Relaxed crystal structures

CuFe3O6 (R3), relaxed in r2SCAN+U:
{"group": "R3", "cell": {"a": 5.013, "c": 13.722}, "sites": [["Cu", "3a", 0, 0, 0.351], ["Fe", "3a", 0, 0, 0.1461], ["Fe", "3a", 0, 0, 0.6506], ["Fe", "3a", 0, 0, 0.8575], ["O", "9b", 0.3064, 0.0032, 0.2539], ["O", "9b", 0.6968, 0.0049, 0.7536]]}

NiFe5O9 (P-1), relaxed in r2SCAN+U:
{"group": "P-1", "cell": {"a": 5.073, "b": 5.026, "c": 13.715, "alpha": 90.82, "beta": 88.77, "gamma": 120.69}, "sites": [["Ni", "2i", 0.6714, 0.3303, 0.1801], ["Fe", "2i", 0.0061, -0.0001, 0.3551], ["Fe", "2i", 0.0034, 0.003, 0.149], ["Fe", "2i", 0.6611, 0.3333, 0.6906], ["Fe", "2i", 0.6668, 0.3343, 0.4776], ["Fe", "2i", 0.6652, 0.3357, 0.9783], ["O", "2i", 0.3509, 0.3233, 0.0782], ["O", "2i", 0.6648, 0.03, 0.086], ["O", "2i", 0.9678, 0.6301, 0.0862], ["O", "2i", 0.0109, 0.2981, 0.2503], ["O", "2i", 0.3192, 0.0036, 0.2482], ["O", "2i", 0.7005, 0.682, 0.2487], ["O", "2i", 0.9663, 0.3327, 0.5843], ["O", "2i", 0.6649, 0.6406, 0.5825], ["O", "2i", 0.3575, 0.0295, 0.584]]}

MgFe5O9 (P-1), relaxed in r2SCAN+U:
{"group": "P-1", "cell": {"a": 5.089, "b": 5.037, "c": 13.799, "alpha": 90.56, "beta": 89.12, "gamma": 120.69}, "sites": [["Fe", "2i", 0.6675, 0.3277, 0.1829], ["Fe", "2i", 0.0048, -0.0008, 0.3558], ["Fe", "2i", 0.0026, 0.0069, 0.1466], ["Fe", "2i", 0.6597, 0.3307, 0.6888], ["Fe", "2i", 0.6664, 0.3344, 0.4782], ["Mg", "2i", 0.6655, 0.3317, 0.9771], ["O", "2i", 0.3528, 0.3153, 0.0865], ["O", "2i", 0.685, 0.0463, 0.0867], ["O", "2i", 0.9625, 0.6489, 0.0891], ["O", "2i", 0.0041, 0.3007, 0.2498], ["O", "2i", 0.3197, 0.0062, 0.2528], ["O", "2i", 0.704, 0.6941, 0.2491], ["O", "2i", 0.969, 0.3347, 0.5838], ["O", "2i", 0.663, 0.6371, 0.583], ["O", "2i", 0.3568, 0.0274, 0.5828]]}

MgFe5O9 (P-1), relaxed in HSE06:
{"group": "P-1", "cell": {"a": 5.084, "b": 5.013, "c": 13.783, "alpha": 90.9, "beta": 88.68, "gamma": 121.04}, "sites": [["Fe", "2i", 0.6677, 0.3256, 0.1845], ["Fe", "2i", 0.0085, -0.0013, 0.3559], ["Fe", "2i", -0.0015, 0.0071, 0.1474], ["Fe", "2i", 0.6556, 0.3268, 0.6887], ["Fe", "2i", 0.6656, 0.3347, 0.478], ["Mg", "2i", 0.6649, 0.3276, 0.9768], ["O", "2i", 0.3402, 0.3074, 0.0888], ["O", "2i", 0.6842, 0.0469, 0.0865], ["O", "2i", 0.9672, 0.6697, 0.0885], ["O", "2i", 0.0115, 0.3029, 0.2467], ["O", "2i", 0.3229, 0.006, 0.2562], ["O", "2i", 0.711, 0.7065, 0.2473], ["O", "2i", 0.9698, 0.3364, 0.5842], ["O", "2i", 0.6607, 0.6354, 0.5833], ["O", "2i", 0.3528, 0.0257, 0.5825]]}

MgFe5O9 (P-1), relaxed in r2SCAN+U:
{"group": "P-1", "cell": {"a": 5.011, "b": 7.511, "c": 8.958, "alpha": 109.4, "beta": 73.32, "gamma": 90.83}, "sites": [["Mg", "2i", 0.2371, 0.9054, 0.0237], ["Fe", "2i", 0.9059, 0.2426, 0.6964], ["Fe", "2i", 0.567, 0.5713, 0.3579], ["Fe", "2i", 0.0982, 0.2503, 0.2969], ["Fe", "2i", 0.7685, 0.5901, 0.9732], ["Fe", "2i", 0.4371, 0.9266, 0.637], ["O", "2i", 0.8639, 0.0875, 0.1795], ["O", "2i", 0.529, 0.4168, 0.8322], ["O", "2i", 0.1852, 0.749, 0.5064], ["O", "2i", 0.2769, 0.9746, 0.2688], ["O", "2i", 0.9374, 0.3206, 0.9298], ["O", "2i", 0.6137, 0.6504, 0.6051], ["O", "2i", 0.3474, 0.191, 0.0738], ["O", "2i", 0.0439, 0.5201, 0.7282], ["O", "2i", 0.6956, 0.8496, 0.4005]]}

MgFe5O9 (P-1), relaxed in r2SCAN+U:
{"group": "P-1", "cell": {"a": 5.011, "b": 12.498, "c": 5.425, "alpha": 92.53, "beta": 63.21, "gamma": 90.41}, "sites": [["Mg", "2i", 0.3078, 0.9531, 0.8742], ["Fe", "2i", 0.6381, 0.2829, 0.2268], ["Fe", "2i", 0.9778, 0.619, 0.5502], ["Fe", "2i", 0.0386, 0.8857, 0.4222], ["Fe", "2i", 0.359, 0.2173, 0.7925], ["Fe", "2i", 0.695, 0.5476, 0.1112], ["O", "2i", 0.8721, 0.9102, 0.1735], ["O", "2i", 0.1786, 0.2452, 0.5112], ["O", "2i", 0.5314, 0.5841, 0.8273], ["O", "2i", 0.3923, 0.8138, 0.0382], ["O", "2i", 0.7111, 0.1501, 0.4226], ["O", "2i", 0.0339, 0.4807, 0.7318], ["O", "2i", 0.2506, 0.014, 0.2772], ["O", "2i", 0.5929, 0.3529, 0.6072], ["O", "2i", 0.9405, 0.6835, 0.9291]]}

MgFe5O9 (P21/c), relaxed in r2SCAN+U:
{"group": "P2_1/c", "cell": {"a": 22.18, "b": 5.083, "c": 5.421, "beta": 97.97}, "sites": [["Mg", "4e", 0.0478, -0.0003, 0.3275], ["Fe", "4e", 0.1141, 0.9916, 0.8113], ["Fe", "4e", 0.214, 0.4927, 0.0058], ["Fe", "4e", 0.2837, 0.5055, 0.4991], ["Fe", "4e", 0.3807, 0.0014, 0.6723], ["Fe", "4e", 0.4513, -0.0016, 0.163], ["O", "4e", 0.0382, 0.8663, 0.6895], ["O", "4e", 0.0843, 0.3203, 0.5459], ["O", "4e", 0.1363, 0.846, 0.4986], ["O", "4e", 0.195, 0.3537, 0.3509], ["O", "4e", 0.2504, 0.807, 0.2579], ["O", "4e", 0.299, 0.3439, 0.1519], ["O", "4e", 0.3653, 0.8465, 0.0206], ["O", "4e", 0.416, 0.3047, 0.9173], ["O", "4e", 0.4674, 0.8482, 0.8145]]}

CaFe5O9 (P21/c), relaxed in r2SCAN+U:
{"group": "P2_1/c", "cell": {"a": 22.918, "b": 5.114, "c": 5.467, "beta": 97.98}, "sites": [["Ca", "4e", 0.0531, 0.009, 0.3122], ["Fe", "4e", 0.1304, 0.9953, 0.8203], ["Fe", "4e", 0.2244, 0.4959, 0.0083], ["Fe", "4e", 0.292, 0.5034, 0.5021], ["Fe", "4e", 0.3857, 0.0007, 0.6726], ["Fe", "4e", 0.4529, 0.9984, 0.1638], ["O", "4e", 0.0484, 0.9274, 0.7271], ["O", "4e", 0.1103, 0.3143, 0.5596], ["O", "4e", 0.1486, 0.8349, 0.5147], ["O", "4e", 0.209, 0.354, 0.3521], ["O", "4e", 0.2595, 0.8084, 0.2601], ["O", "4e", 0.3069, 0.3459, 0.1515], ["O", "4e", 0.3705, 0.8465, 0.0218], ["O", "4e", 0.4192, 0.3049, 0.9177], ["O", "4e", 0.4687, 0.8477, 0.8146]]}

ZnFe5O9 (P21/c), relaxed in r2SCAN+U:
{"group": "P2_1/c", "cell": {"a": 22.326, "b": 5.071, "c": 5.413, "beta": 97.9}, "sites": [["Zn", "4e", 0.0442, 0.0087, 0.3104], ["Fe", "4e", 0.1157, 0.9878, 0.8082], ["Fe", "4e", 0.2154, 0.4923, 0.0068], ["Fe", "4e", 0.2848, 0.5058, 0.4996], ["Fe", "4e", 0.3812, 0.0015, 0.6729], ["Fe", "4e", 0.4516, 0.9985, 0.163], ["O", "4e", 0.0391, 0.859, 0.6849], ["O", "4e", 0.0847, 0.3169, 0.5408], ["O", "4e", 0.1391, 0.8394, 0.5048], ["O", "4e", 0.196, 0.3524, 0.35], ["O", "4e", 0.2519, 0.8072, 0.2596], ["O", "4e", 0.3, 0.3438, 0.1528], ["O", "4e", 0.366, 0.8466, 0.021], ["O", "4e", 0.4163, 0.3048, 0.9176], ["O", "4e", 0.4676, 0.8483, 0.8146]]}
